Relaxed surfaces of Sr2MgTeO6 (R-3)

Miller indices refer to the conventional cell with roughly a = 5.6 Å, c = 13.7 Å. A slab's termination, or an adsorbate's site, needn't be the most stable one. Unless it was free, the lattice is the bulk crystal's, which may come from another functional.

A (01-12) slab (3 Mg, 18 O, 6 Sr and 3 Te atoms), relaxed in r2SCAN with the first 10 atoms held:
30
Lattice="5.5911 0 0 0 5.6172 0 0 0 25.536" pbc="T T F"
O 1.269 4.163 11.663
O 4.161 4.375 11.674
Te 0.026 0 11.818
Mg 2.822 2.809 11.818
O 1.482 1.242 11.963
O 4.375 1.454 11.973
O 0.031 5.405 13.726
Sr 2.835 0 13.799
Sr 0.039 2.809 13.8
O 2.843 3.021 13.873
O 1.446 1.507 7.772
O 4.13 1.471 7.759
Mg 0.011 0.028 7.86
Te 2.807 2.791 7.97
O 4.148 4.144 7.991
O 1.491 4.168 7.998
O 2.822 2.622 9.829
Sr 0.003 2.814 9.785
Sr 2.797 5.611 9.791
O 0.027 0.196 9.891
O 4.064 1.335 15.63
O 1.369 1.609 15.662
Te 2.857 2.822 15.785
O 4.355 4.009 15.904
O 1.667 4.314 15.933
Mg 0.082 5.602 15.884
Sr 3.046 0.021 17.648
Sr 0.095 2.655 17.642
O 2.86 2.645 17.718
O 5.498 0.237 17.897
